Relaxed structures from a DFT study of an adlayer of C6H6 on W(110)

They can include metastable forms and reference structures, such as a clean host or a free molecule. Learned potentials proposed many of the starting structures, and made any amorphous part.

A slab (C6H6W64), relaxed in rev-vdW-DF2 with the first 32 atoms held:
76
Lattice="10.9878 0 0 -3.6626 10.3594 0 0 0 22.5" pbc="T T F"
W 0 0 6
W 2.747 0 6
W 5.494 0 6
W 8.241 0 6
W -0.916 2.59 6
W 1.831 2.59 6
W 4.578 2.59 6
W 7.325 2.59 6
W -1.831 5.18 6
W 0.916 5.18 6
W 3.663 5.18 6
W 6.41 5.18 6
W -2.747 7.769 6
W 0 7.769 6
W 2.747 7.769 6
W 5.494 7.769 6
W 0.916 1.295 8.243
W 3.663 1.295 8.243
W 6.41 1.295 8.243
W 9.156 1.295 8.243
W 0 3.885 8.243
W 2.747 3.885 8.243
W 5.494 3.885 8.243
W 8.241 3.885 8.243
W -0.916 6.475 8.243
W 1.831 6.475 8.243
W 4.578 6.475 8.243
W 7.325 6.475 8.243
W -1.831 9.064 8.243
W 0.916 9.064 8.243
W 3.663 9.064 8.243
W 6.41 9.064 8.243
W 2.731 0.011 10.497
W 10.974 0.002 10.489
W -0.908 2.585 10.484
W 1.825 2.602 10.489
W 4.582 2.588 10.48
W 7.335 2.581 10.494
W -1.819 5.173 10.494
W 0.923 5.188 10.473
W 3.669 5.176 10.496
W 6.413 5.177 10.485
W -2.744 7.766 10.48
W 0.001 7.771 10.485
W 2.748 7.769 10.496
W 5.5 7.765 10.496
W 4.573 10.349 10.473
W 1.83 10.358 10.485
W 3.689 1.292 12.646
W 6.401 1.286 12.646
W 2.768 3.884 12.642
W -0.91 6.486 12.646
W 1.834 6.478 12.645
W -1.82 9.041 12.646
W 6.417 9.045 12.643
W 3.661 9.061 12.645
W 9.156 1.28 12.734
W 0.014 3.891 12.733
W 5.508 3.878 12.659
W 8.208 3.908 12.665
W 4.587 6.469 12.666
W 7.337 6.464 12.659
W 0.919 9.062 12.662
W 0.949 1.272 12.791
C 9.37 3.087 14.64
C 10.381 0.845 14.923
C 9.2 1.656 14.922
C 0.833 2.882 14.923
C -0.326 3.724 14.921
H 8.484 3.713 14.915
C 0.73 1.428 14.977
H 1.782 3.314 15.261
H 6.628 10.165 15.261
H 8.296 1.302 15.419
H -0.294 4.694 15.419
H 1.51 0.876 15.505

A slab (C6H6W64), relaxed in rev-vdW-DF2 with the first 32 atoms held:
76
Lattice="10.9878 0 0 -3.6626 10.3594 0 0 0 22.5" pbc="T T F"
W 0 0 6
W 2.747 0 6
W 5.494 0 6
W 8.241 0 6
W -0.916 2.59 6
W 1.831 2.59 6
W 4.578 2.59 6
W 7.325 2.59 6
W -1.831 5.18 6
W 0.916 5.18 6
W 3.663 5.18 6
W 6.41 5.18 6
W -2.747 7.769 6
W 0 7.769 6
W 2.747 7.769 6
W 5.494 7.769 6
W 0.916 1.295 8.243
W 3.663 1.295 8.243
W 6.41 1.295 8.243
W 9.156 1.295 8.243
W 0 3.885 8.243
W 2.747 3.885 8.243
W 5.494 3.885 8.243
W 8.241 3.885 8.243
W -0.916 6.475 8.243
W 1.831 6.475 8.243
W 4.578 6.475 8.243
W 7.325 6.475 8.243
W -1.831 9.064 8.243
W 0.916 9.064 8.243
W 3.663 9.064 8.243
W 6.41 9.064 8.243
W 2.741 0.012 10.489
W -0.904 2.583 10.495
W 1.839 2.598 10.473
W 4.585 2.586 10.496
W 7.329 2.587 10.485
W -1.829 5.176 10.48
W 0.917 5.181 10.485
W 3.664 5.179 10.496
W 6.416 5.175 10.496
W -0.016 7.781 10.497
W 2.746 7.768 10.485
W 5.489 7.759 10.473
W 8.228 7.771 10.489
W -3.655 10.354 10.484
W 1.835 10.358 10.48
W 4.589 10.35 10.494
W 3.684 1.294 12.642
W 0.006 3.895 12.646
W 2.75 3.887 12.645
W -0.904 6.45 12.646
W 4.576 6.471 12.644
W 7.333 6.455 12.642
W 0.942 9.061 12.645
W 3.654 9.055 12.646
W 0.93 1.298 12.735
W 6.424 1.287 12.659
W 9.123 1.318 12.666
W 5.502 3.879 12.666
W 8.252 3.873 12.659
W 1.835 6.472 12.662
W 6.409 9.049 12.733
W -1.797 9.041 12.791
C 10.283 0.492 14.643
C 1.746 0.285 14.924
C 0.588 1.129 14.922
H 9.398 1.12 14.916
C 7.63 8.608 14.923
C 6.451 9.421 14.923
C -2.021 9.19 14.977
H 2.695 0.717 15.263
H 7.537 7.569 15.261
H 0.623 2.098 15.422
H 5.545 9.066 15.418
H -1.241 8.637 15.506

A slab (C6H6W64), relaxed in rev-vdW-DF2 with the first 32 atoms held:
76
Lattice="10.9878 0 0 -3.6626 10.3594 0 0 0 22.5" pbc="T T F"
W 0 0 6
W 2.747 0 6
W 5.494 0 6
W 8.241 0 6
W -0.916 2.59 6
W 1.831 2.59 6
W 4.578 2.59 6
W 7.325 2.59 6
W -1.831 5.18 6
W 0.916 5.18 6
W 3.663 5.18 6
W 6.41 5.18 6
W -2.747 7.769 6
W 0 7.769 6
W 2.747 7.769 6
W 5.494 7.769 6
W 0.916 1.295 8.243
W 3.663 1.295 8.243
W 6.41 1.295 8.243
W 9.156 1.295 8.243
W 0 3.885 8.243
W 2.747 3.885 8.243
W 5.494 3.885 8.243
W 8.241 3.885 8.243
W -0.916 6.475 8.243
W 1.831 6.475 8.243
W 4.578 6.475 8.243
W 7.325 6.475 8.243
W -1.831 9.064 8.243
W 0.916 9.064 8.243
W 3.663 9.064 8.243
W 6.41 9.064 8.243
W 2.738 0.003 10.477
W 8.218 0.004 10.505
W 10.963 0.012 10.502
W -0.909 2.607 10.466
W 1.84 2.587 10.477
W 4.603 2.578 10.502
W 7.348 2.586 10.504
W -1.836 5.201 10.48
W 0.923 5.184 10.492
W 3.676 5.17 10.495
W 6.411 5.18 10.497
W 2.752 7.749 10.481
W -0.007 7.766 10.492
W 5.492 7.77 10.497
W 8.228 7.779 10.495
W 1.824 10.342 10.465
W 0.932 1.322 12.65
W 3.644 1.268 12.649
W 0.045 3.91 12.615
W 8.267 3.928 12.65
W 0.87 9.038 12.614
W 2.769 3.87 12.661
W 5.481 3.875 12.685
W -0.921 6.482 12.659
W 1.837 6.468 12.66
W 4.586 6.461 12.667
W 7.318 6.488 12.666
W 3.637 9.023 12.652
W -1.853 9.079 12.661
W 6.422 9.074 12.684
W 6.339 1.247 12.768
W 9.225 1.342 12.773
C 8.301 2.613 14.652
C 3.583 10.351 14.658
C 8.713 0.181 14.813
C 6.831 2.425 14.794
C 6.344 1.093 14.988
C 9.199 1.513 14.997
H 8.684 3.608 14.967
H 3.2 9.356 14.973
H 6.25 3.26 15.212
H 5.632 9.708 15.233
H 5.385 0.904 15.468
H 10.157 1.706 15.476

A slab (C6H6W64), relaxed in rev-vdW-DF2 with the first 32 atoms held:
76
Lattice="10.9878 0 0 -3.6626 10.3594 0 0 0 22.5" pbc="T T F"
W 0 0 6
W 2.747 0 6
W 5.494 0 6
W 8.241 0 6
W -0.916 2.59 6
W 1.831 2.59 6
W 4.578 2.59 6
W 7.325 2.59 6
W -1.831 5.18 6
W 0.916 5.18 6
W 3.663 5.18 6
W 6.41 5.18 6
W -2.747 7.769 6
W 0 7.769 6
W 2.747 7.769 6
W 5.494 7.769 6
W 0.916 1.295 8.243
W 3.663 1.295 8.243
W 6.41 1.295 8.243
W 9.156 1.295 8.243
W 0 3.885 8.243
W 2.747 3.885 8.243
W 5.494 3.885 8.243
W 8.241 3.885 8.243
W -0.916 6.475 8.243
W 1.831 6.475 8.243
W 4.578 6.475 8.243
W 7.325 6.475 8.243
W -1.831 9.064 8.243
W 0.916 9.064 8.243
W 3.663 9.064 8.243
W 6.41 9.064 8.243
W 2.733 0.009 10.486
W 5.488 0.002 10.49
W 10.973 0.008 10.495
W -0.916 2.59 10.486
W 1.819 2.601 10.495
W 4.578 2.59 10.47
W 7.337 2.579 10.495
W -1.817 5.171 10.495
W 0.919 5.184 10.478
W 3.669 5.178 10.491
W 6.423 5.17 10.487
W -2.747 7.769 10.47
W -0.004 7.774 10.49
W 2.747 7.769 10.499
W 5.498 7.764 10.491
W 4.575 10.354 10.478
W 3.659 1.307 12.648
W 6.365 1.271 12.626
W 2.792 3.908 12.627
W 5.497 3.873 12.649
W -0.909 6.524 12.626
W 7.338 6.475 12.649
W 6.402 9.014 12.627
W -1.844 9.064 12.648
W 0.924 1.289 12.7
W 8.233 3.89 12.7
W 1.839 6.485 12.653
W 4.579 6.474 12.666
W 0.915 9.065 12.666
W 3.655 9.053 12.653
W 9.133 1.261 12.771
W 0.024 3.918 12.771
C -0.322 1.277 14.831
C 0.52 2.468 14.83
C 8.637 2.711 14.829
C 9.48 3.903 14.829
C 9.231 1.398 14.976
C -0.072 3.781 14.976
H 0.118 0.346 15.197
H 1.544 2.364 15.197
H 7.614 2.814 15.2
H 9.042 4.833 15.2
H 8.684 0.624 15.512
H 0.475 4.554 15.512

A slab (C12H12W64), relaxed in rev-vdW-DF2 with the first 32 atoms held:
88
Lattice="10.9878 0 0 -3.6626 10.3594 0 0 0 22.5" pbc="T T F"
W 0 0 6
W 2.747 0 6
W 5.494 0 6
W 8.241 0 6
W -0.916 2.59 6
W 1.831 2.59 6
W 4.578 2.59 6
W 7.325 2.59 6
W -1.831 5.18 6
W 0.916 5.18 6
W 3.663 5.18 6
W 6.41 5.18 6
W -2.747 7.769 6
W 0 7.769 6
W 2.747 7.769 6
W 5.494 7.769 6
W 0.916 1.295 8.243
W 3.663 1.295 8.243
W 6.41 1.295 8.243
W 9.156 1.295 8.243
W 0 3.885 8.243
W 2.747 3.885 8.243
W 5.494 3.885 8.243
W 8.241 3.885 8.243
W -0.916 6.475 8.243
W 1.831 6.475 8.243
W 4.578 6.475 8.243
W 7.325 6.475 8.243
W -1.831 9.064 8.243
W 0.916 9.064 8.243
W 3.663 9.064 8.243
W 6.41 9.064 8.243
W 2.738 0.013 10.486
W 5.495 0.002 10.473
W -0.906 2.586 10.502
W 1.831 2.59 10.462
W 4.569 2.593 10.502
W 7.325 2.59 10.479
W 0.925 5.166 10.486
W 3.657 5.184 10.485
W 6.403 5.188 10.502
W 9.155 5.178 10.473
W 0 7.77 10.498
W 2.762 7.765 10.486
W 5.494 7.77 10.463
W 8.225 7.774 10.486
W -3.657 10.356 10.485
W 4.585 10.352 10.502
W 3.682 1.28 12.638
W -0.02 3.899 12.638
W -0.93 6.456 12.627
W 7.345 6.461 12.638
W 0.929 9.084 12.627
W 3.643 9.078 12.638
W 0.923 1.296 12.723
W 6.417 1.305 12.662
W 9.114 1.325 12.676
W 2.74 3.884 12.723
W 5.536 3.855 12.676
W 8.234 3.875 12.662
W 4.575 6.482 12.725
W 6.412 9.058 12.725
W 1.802 6.495 12.792
W -1.803 9.044 12.792
C 10.297 0.491 14.63
C 4.353 4.69 14.63
C 1.762 0.289 14.899
C 0.602 1.136 14.909
H 9.411 1.117 14.909
C 3.061 4.044 14.909
H 5.239 4.064 14.908
C 1.9 4.889 14.898
C 4.526 6.124 14.91
C 3.337 6.931 14.901
C 7.647 8.608 14.901
C 6.46 9.416 14.91
C 2.002 6.345 14.972
C -2.004 9.193 14.972
H 2.715 0.714 15.239
H 0.947 4.462 15.237
H 7.566 7.568 15.242
H 3.417 7.971 15.242
H 0.626 2.086 15.445
H 3.038 3.093 15.444
H 5.412 6.465 15.449
H 5.573 9.076 15.448
H 1.227 6.889 15.517
H -1.231 8.648 15.518

A slab (C12H12W64), relaxed in rev-vdW-DF2 with the first 32 atoms held:
88
Lattice="10.9878 0 0 -3.6626 10.3594 0 0 0 22.5" pbc="T T F"
W 0 0 6
W 2.747 0 6
W 5.494 0 6
W 8.241 0 6
W -0.916 2.59 6
W 1.831 2.59 6
W 4.578 2.59 6
W 7.325 2.59 6
W -1.831 5.18 6
W 0.916 5.18 6
W 3.663 5.18 6
W 6.41 5.18 6
W -2.747 7.769 6
W 0 7.769 6
W 2.747 7.769 6
W 5.494 7.769 6
W 0.916 1.295 8.243
W 3.663 1.295 8.243
W 6.41 1.295 8.243
W 9.156 1.295 8.243
W 0 3.885 8.243
W 2.747 3.885 8.243
W 5.494 3.885 8.243
W 8.241 3.885 8.243
W -0.916 6.475 8.243
W 1.831 6.475 8.243
W 4.578 6.475 8.243
W 7.325 6.475 8.243
W -1.831 9.064 8.243
W 0.916 9.064 8.243
W 3.663 9.064 8.243
W 6.41 9.064 8.243
W 2.746 -0.001 10.498
W 8.24 -0.001 10.463
W 10.971 0.004 10.486
W -0.91 2.586 10.485
W 1.822 2.602 10.485
W 4.58 2.591 10.472
W 7.332 2.581 10.502
W -1.822 5.176 10.502
W 0.915 5.179 10.462
W 3.652 5.183 10.502
W 6.409 5.18 10.479
W 0.009 7.755 10.486
W 2.741 7.772 10.485
W 5.487 7.777 10.502
W 8.239 7.767 10.473
W 1.846 10.354 10.485
W 3.675 1.313 12.627
W 6.388 1.307 12.637
W 2.766 3.869 12.637
W -0.936 6.486 12.639
W -1.846 9.043 12.627
W 6.428 9.049 12.639
W 9.156 1.286 12.726
W 0.008 3.881 12.724
W 5.5 3.894 12.662
W 8.197 3.912 12.676
W 4.619 6.443 12.676
W 1.822 6.471 12.724
W 7.317 6.463 12.663
W 3.657 9.069 12.726
W 0.944 1.274 12.791
W 0.886 9.083 12.791
C 9.371 3.057 14.629
C 3.429 7.273 14.629
C 10.385 0.816 14.897
C 9.198 1.624 14.912
C 0.836 2.857 14.905
C -0.324 3.704 14.908
H 8.485 3.683 14.907
C 2.137 6.626 14.909
H 4.316 6.648 14.908
C 0.976 7.472 14.897
C 3.602 8.707 14.91
C 2.414 9.513 14.903
C 0.733 1.402 14.972
C 1.078 8.927 14.972
H 6.155 0.193 15.246
H 1.787 3.281 15.249
H 0.023 7.045 15.236
H 6.642 10.134 15.234
H 8.31 1.281 15.446
H 2.114 5.676 15.446
H 1.508 0.854 15.513
H -0.303 4.651 15.451
H 4.487 9.047 15.451
H 0.302 9.472 15.515

A slab (C12H12W64), relaxed in rev-vdW-DF2 with the first 32 atoms held:
88
Lattice="10.9878 0 0 -3.6626 10.3594 0 0 0 22.5" pbc="T T F"
W 0 0 6
W 2.747 0 6
W 5.494 0 6
W 8.241 0 6
W -0.916 2.59 6
W 1.831 2.59 6
W 4.578 2.59 6
W 7.325 2.59 6
W -1.831 5.18 6
W 0.916 5.18 6
W 3.663 5.18 6
W 6.41 5.18 6
W -2.747 7.769 6
W 0 7.769 6
W 2.747 7.769 6
W 5.494 7.769 6
W 0.916 1.295 8.243
W 3.663 1.295 8.243
W 6.41 1.295 8.243
W 9.156 1.295 8.243
W 0 3.885 8.243
W 2.747 3.885 8.243
W 5.494 3.885 8.243
W 8.241 3.885 8.243
W -0.916 6.475 8.243
W 1.831 6.475 8.243
W 4.578 6.475 8.243
W 7.325 6.475 8.243
W -1.831 9.064 8.243
W 0.916 9.064 8.243
W 3.663 9.064 8.243
W 6.41 9.064 8.243
W 8.228 0.009 10.49
W -0.91 2.586 10.473
W 1.845 2.579 10.492
W 4.587 2.584 10.484
W 7.324 2.602 10.495
W 0.903 5.189 10.491
W 3.677 5.17 10.492
W 6.413 5.177 10.463
W 9.145 5.177 10.495
W -2.739 7.764 10.484
W -0.001 7.781 10.496
W 2.752 7.766 10.473
W 5.508 7.759 10.492
W -3.648 10.35 10.492
W -0.912 10.357 10.463
W 1.82 10.356 10.496
W 0.91 1.299 12.643
W 9.194 1.277 12.647
W 0.029 3.856 12.647
W 8.274 3.861 12.633
W 1.869 6.457 12.647
W 4.572 6.479 12.644
W 0.949 9.041 12.633
W 3.692 9.035 12.647
W 3.67 1.284 12.724
W 2.717 3.905 12.669
W 5.506 3.882 12.724
W 7.332 6.464 12.724
W -1.819 9.062 12.724
W 6.38 9.086 12.669
W 6.447 1.268 12.793
W -0.878 6.448 12.793
C 3.88 3.082 14.625
C 7.543 8.262 14.625
C 4.894 0.846 14.915
C 3.707 1.651 14.913
C 6.326 2.882 14.917
H 2.991 3.707 14.895
C 5.168 3.727 14.914
C 8.556 6.026 14.916
C 7.369 6.831 14.913
C -0.998 8.062 14.916
C -2.156 8.907 14.914
H 6.654 8.888 14.895
C 6.229 1.429 14.978
C -1.096 6.609 14.978
H 7.274 3.301 15.27
H 8.482 4.993 15.268
H -0.05 8.481 15.268
H 1.157 10.171 15.267
H 2.815 1.313 15.443
H 5.185 4.683 15.44
H 6.477 6.493 15.443
H -2.139 9.863 15.439
H 7.006 0.881 15.515
H -0.318 6.061 15.515

A slab (C18H18W64), relaxed in rev-vdW-DF2 with the first 32 atoms held:
100
Lattice="10.9878 0 0 -3.6626 10.3594 0 0 0 22.5" pbc="T T F"
W 0 0 6
W 2.747 0 6
W 5.494 0 6
W 8.241 0 6
W -0.916 2.59 6
W 1.831 2.59 6
W 4.578 2.59 6
W 7.325 2.59 6
W -1.831 5.18 6
W 0.916 5.18 6
W 3.663 5.18 6
W 6.41 5.18 6
W -2.747 7.769 6
W 0 7.769 6
W 2.747 7.769 6
W 5.494 7.769 6
W 0.916 1.295 8.243
W 3.663 1.295 8.243
W 6.41 1.295 8.243
W 9.156 1.295 8.243
W 0 3.885 8.243
W 2.747 3.885 8.243
W 5.494 3.885 8.243
W 8.241 3.885 8.243
W -0.916 6.475 8.243
W 1.831 6.475 8.243
W 4.578 6.475 8.243
W 7.325 6.475 8.243
W -1.831 9.064 8.243
W 0.916 9.064 8.243
W 3.663 9.064 8.243
W 6.41 9.064 8.243
W -0.911 2.592 10.528
W 1.822 2.606 10.461
W 4.574 2.592 10.453
W 7.332 2.592 10.512
W 0.892 5.184 10.466
W 3.657 5.185 10.513
W 6.413 5.185 10.496
W 9.148 5.177 10.471
W -2.736 7.773 10.471
W -0.002 7.764 10.496
W 2.754 7.764 10.513
W 5.519 7.765 10.467
W 4.589 10.344 10.461
W -0.921 10.358 10.513
W 1.837 10.357 10.453
W 7.321 10.357 10.528
W 6.401 1.248 12.596
W 3.674 1.342 12.596
W 2.735 3.908 12.609
W 3.677 9.04 12.61
W 5.463 3.804 12.733
W 0 3.861 12.651
W 8.202 3.921 12.744
W -0.882 6.484 12.661
W 7.296 6.467 12.661
W -1.789 9.031 12.743
W 0.948 9.145 12.733
W 6.412 9.089 12.65
W 1.025 1.335 12.799
W 9.05 1.255 12.797
W 1.796 6.465 12.809
W 4.619 6.484 12.812
C 9.827 0.034 14.705
C 0.249 2.56 14.705
C 0.318 0.068 14.817
C 9.758 2.526 14.813
C 6.815 3.996 14.79
C 4.466 4.808 14.822
C 7.323 5.376 14.782
C 0.109 6.475 14.765
C 6.319 6.471 14.764
C -0.899 7.565 14.787
C 1.955 8.147 14.815
C -0.398 8.947 14.791
C 4.865 6.212 14.95
C 1.562 6.742 14.946
C 0.99 1.328 15.002
C 9.085 1.265 14.999
C 5.404 3.737 14.961
C 1.012 9.213 14.96
H 0.738 3.458 15.111
H 3.426 4.571 15.094
H 2.995 8.388 15.085
H 5.675 9.494 15.11
H 7.437 3.218 15.232
H -1.025 9.721 15.234
H 9.307 3.403 15.284
H -0.228 5.56 15.266
H 6.662 7.383 15.266
H -2.895 9.55 15.289
H 5.075 2.787 15.383
H 8.211 5.568 15.394
H -1.786 7.369 15.398
H 1.339 10.165 15.38
H 8.158 1.215 15.569
H 1.918 1.379 15.573
H 2.108 6.133 15.676
H 4.325 6.821 15.683

A slab (C18H18W64), relaxed in rev-vdW-DF2 with the first 32 atoms held:
100
Lattice="10.9878 0 0 -3.6626 10.3594 0 0 0 22.5" pbc="T T F"
W 0 0 6
W 2.747 0 6
W 5.494 0 6
W 8.241 0 6
W -0.916 2.59 6
W 1.831 2.59 6
W 4.578 2.59 6
W 7.325 2.59 6
W -1.831 5.18 6
W 0.916 5.18 6
W 3.663 5.18 6
W 6.41 5.18 6
W -2.747 7.769 6
W 0 7.769 6
W 2.747 7.769 6
W 5.494 7.769 6
W 0.916 1.295 8.243
W 3.663 1.295 8.243
W 6.41 1.295 8.243
W 9.156 1.295 8.243
W 0 3.885 8.243
W 2.747 3.885 8.243
W 5.494 3.885 8.243
W 8.241 3.885 8.243
W -0.916 6.475 8.243
W 1.831 6.475 8.243
W 4.578 6.475 8.243
W 7.325 6.475 8.243
W -1.831 9.064 8.243
W 0.916 9.064 8.243
W 3.663 9.064 8.243
W 6.41 9.064 8.243
W 0.014 -0.001 10.502
W 5.507 0.003 10.459
W -0.914 2.594 10.486
W 1.832 2.6 10.456
W 4.574 2.592 10.455
W 7.327 2.582 10.493
W 0.885 5.181 10.465
W 3.644 5.182 10.491
W 6.401 5.172 10.479
W 9.121 5.191 10.483
W -0.005 7.763 10.51
W 2.742 7.777 10.499
W 5.516 7.754 10.494
W 8.227 7.781 10.532
W 4.61 10.331 10.477
W -0.906 10.354 10.506
W 3.657 1.333 12.603
W 6.404 1.279 12.578
W -0.006 3.886 12.607
W 2.71 3.88 12.599
W 3.694 9.04 12.611
W 0.959 1.323 12.696
W 9.122 1.321 12.747
W 5.446 3.814 12.726
W 8.239 3.913 12.688
W -0.882 6.524 12.694
W 4.579 6.46 12.669
W 0.962 9.155 12.734
W 1.805 6.435 12.796
W 7.29 6.456 12.803
W -1.805 9.033 12.78
W 6.435 9.104 12.803
C 0.277 6.485 14.736
C 2.112 8.171 14.726
C -0.144 1.837 14.789
C 6.877 3.727 14.785
C 7.702 4.944 14.783
C 4.805 5.059 14.816
C 5.596 6.281 14.787
C -0.738 7.569 14.808
C -0.228 8.952 14.847
C -3.181 9.781 14.778
C 0.886 0.837 14.898
C 9.426 1.476 14.937
C 1.729 6.759 14.914
C 9.093 0.078 14.956
C 5.458 3.797 14.965
C 7.05 6.244 14.964
H 3.161 8.404 14.983
C 1.171 9.224 14.969
C 6.413 9.395 14.987
H 7.324 2.793 15.116
H 0.113 2.854 15.125
H 3.764 5.114 15.134
H 8.698 4.866 15.233
H -0.035 5.553 15.223
H 5.099 7.172 15.182
H -2.53 9.058 15.268
H -0.845 9.729 15.294
H 4.42 10.186 15.293
H 1.797 1.084 15.45
H 4.923 2.957 15.403
H 1.512 10.18 15.367
H 8.814 2.148 15.54
H -1.577 7.35 15.479
H 6.207 8.523 15.607
H 2.261 6.191 15.685
H 7.499 6.943 15.674

A slab (C18H18W64), relaxed in rev-vdW-DF2 with the first 32 atoms held:
100
Lattice="10.9878 0 0 -3.6626 10.3594 0 0 0 22.5" pbc="T T F"
W 0 0 6
W 2.747 0 6
W 5.494 0 6
W 8.241 0 6
W -0.916 2.59 6
W 1.831 2.59 6
W 4.578 2.59 6
W 7.325 2.59 6
W -1.831 5.18 6
W 0.916 5.18 6
W 3.663 5.18 6
W 6.41 5.18 6
W -2.747 7.769 6
W 0 7.769 6
W 2.747 7.769 6
W 5.494 7.769 6
W 0.916 1.295 8.243
W 3.663 1.295 8.243
W 6.41 1.295 8.243
W 9.156 1.295 8.243
W 0 3.885 8.243
W 2.747 3.885 8.243
W 5.494 3.885 8.243
W 8.241 3.885 8.243
W -0.916 6.475 8.243
W 1.831 6.475 8.243
W 4.578 6.475 8.243
W 7.325 6.475 8.243
W -1.831 9.064 8.243
W 0.916 9.064 8.243
W 3.663 9.064 8.243
W 6.41 9.064 8.243
W 1.828 2.594 10.453
W 4.582 2.586 10.453
W 7.332 2.586 10.513
W 10.065 2.594 10.512
W 0.898 5.184 10.461
W 3.662 5.186 10.512
W 6.414 5.184 10.495
W 9.144 5.201 10.467
W -2.747 7.78 10.472
W -0.001 7.765 10.528
W 2.748 7.775 10.528
W 5.494 7.759 10.471
W 4.591 10.338 10.467
W -0.915 10.353 10.512
W 1.85 10.356 10.461
W 7.321 10.355 10.496
W 3.705 1.32 12.596
W 6.437 1.291 12.61
W -0.027 3.889 12.61
W 2.707 3.861 12.596
W 0.983 1.353 12.73
W 5.429 3.83 12.733
W 4.624 6.449 12.743
W 7.328 6.442 12.662
W -0.894 6.484 12.651
W -1.877 9.091 12.745
W 3.641 9.055 12.65
W 6.408 9.098 12.662
W 9.16 1.255 12.811
W 8.237 3.923 12.81
W 1.83 6.36 12.799
W 0.918 9.18 12.798
C 0.417 6.688 14.705
C 2.332 8.854 14.704
C 1.253 0.024 14.792
C -0.29 1.972 14.811
C 6.708 3.217 14.82
C 5.165 5.165 14.792
C 7.663 5.517 14.768
C 6.3 6.1 14.787
C 2.791 7.448 14.814
C -0.042 8.095 14.815
C 7.446 9.446 14.782
C 6.079 10.032 14.762
C 9.505 1.13 14.946
C 7.9 4.059 14.948
C 1.031 1.441 14.959
C 5.387 3.748 14.961
C 1.824 6.397 15.001
C 0.925 9.146 15.001
H 6.83 2.157 15.09
H -0.41 3.033 15.081
H -0.269 5.929 15.111
H 3.019 9.614 15.108
H 4.225 5.496 15.234
H -1.469 10.054 15.234
H 8.413 6.141 15.269
H 3.768 7.314 15.286
H -1.018 8.229 15.287
H 5.332 9.408 15.266
H 1.818 2.068 15.378
H 4.6 3.122 15.382
H 6.186 7.004 15.397
H 7.557 8.547 15.398
H 2.084 5.505 15.571
H 0.667 10.04 15.57
H 8.754 1.44 15.681
H 8.658 3.748 15.676

A slab (C18H18W64), relaxed in rev-vdW-DF2 with the first 32 atoms held:
100
Lattice="10.9878 0 0 -3.6626 10.3594 0 0 0 22.5" pbc="T T F"
W 0 0 6
W 2.747 0 6
W 5.494 0 6
W 8.241 0 6
W -0.916 2.59 6
W 1.831 2.59 6
W 4.578 2.59 6
W 7.325 2.59 6
W -1.831 5.18 6
W 0.916 5.18 6
W 3.663 5.18 6
W 6.41 5.18 6
W -2.747 7.769 6
W 0 7.769 6
W 2.747 7.769 6
W 5.494 7.769 6
W 0.916 1.295 8.243
W 3.663 1.295 8.243
W 6.41 1.295 8.243
W 9.156 1.295 8.243
W 0 3.885 8.243
W 2.747 3.885 8.243
W 5.494 3.885 8.243
W 8.241 3.885 8.243
W -0.916 6.475 8.243
W 1.831 6.475 8.243
W 4.578 6.475 8.243
W 7.325 6.475 8.243
W -1.831 9.064 8.243
W 0.916 9.064 8.243
W 3.663 9.064 8.243
W 6.41 9.064 8.243
W 2.744 0.004 10.508
W 5.505 0.003 10.455
W -0.919 2.601 10.518
W 1.82 2.599 10.462
W 4.574 2.58 10.457
W 7.325 2.584 10.506
W 0.889 5.19 10.483
W 3.656 5.183 10.493
W 6.415 5.186 10.489
W 9.141 5.193 10.459
W -2.734 7.787 10.49
W 0.01 7.775 10.487
W 2.759 7.772 10.506
W 5.503 7.766 10.478
W 4.588 10.339 10.487
W -3.657 10.354 10.506
W 3.658 1.295 12.599
W 6.413 1.279 12.631
W -0.041 3.879 12.63
W 2.686 3.852 12.594
W 3.698 9.071 12.632
W 5.401 3.809 12.684
W 1.887 6.435 12.723
W 7.306 6.437 12.676
W -0.896 6.485 12.692
W 4.622 6.451 12.727
W -1.768 9.033 12.743
W 0.952 9.107 12.693
W 6.426 9.075 12.717
W 0.944 1.289 12.776
W 9.135 1.298 12.79
W 8.206 3.914 12.799
C 6.558 3.136 14.708
C 7.485 5.446 14.725
C 6.097 6.019 14.713
C -0.41 1.901 14.83
C 4.988 5.06 14.755
C -0.826 7.635 14.835
C -2.854 10.121 14.756
C 9.291 1.203 14.943
C 5.229 3.653 14.911
C 7.742 3.995 14.917
C -0.295 6.274 14.898
C 1.54 8.52 14.884
C 0.117 8.77 14.88
C 6.887 9.355 14.899
C 5.655 10.098 14.858
C 0.837 1.198 14.973
H 6.674 2.068 14.978
C 2.033 7.153 15.037
H -0.423 2.96 15.131
H 4.023 5.403 15.139
C 1.138 6.077 15.054
H -1.984 9.633 15.188
H 4.752 9.594 15.228
H 4.446 3.003 15.303
H 8.181 6.075 15.288
H 2.166 9.304 15.32
H 1.482 5.102 15.407
H -0.924 5.524 15.385
H 5.969 6.898 15.354
H 3.036 7.028 15.445
H -1.772 7.759 15.371
H -0.199 9.678 15.398
H 1.675 1.667 15.492
H 6.928 8.447 15.508
H 8.521 1.655 15.569
H 8.45 3.71 15.706
